Relaxed surfaces of CsAuCu5P2 (P4/mmm)

Miller indices refer to the conventional cell with roughly a = 4.2 Å, c = 9.6 Å. A slab's termination, or an adsorbate's site, needn't be the most stable one. Unless it was free, the lattice is the bulk crystal's, which may come from another functional.

A (001) slab (2 Au, 2 Cs, 10 Cu and 4 P atoms), relaxed in r2SCAN with the first 7 atoms held:
18
Lattice="4.1973 0 0 0 4.1973 0 0 0 33.2509" pbc="T T F"
P 2.099 2.099 13.04
Cs 0 0 15.43
P 2.099 2.099 17.821
Cu 2.099 0 18.649
Cu 0 2.099 18.649
Au 0 0 20.246
Cu 2.099 2.099 20.246
P 2.099 2.099 8.23
Cu 2.099 0 8.975
Cu 0 2.099 8.975
Au 0 0 10.584
Cu 2.099 2.099 10.613
Cu 2.099 0 12.198
Cu 0 2.099 12.198
Cu 2.099 0 21.822
Cu 0 2.099 21.822
P 2.099 2.099 22.729
Cs 0 0 24.696
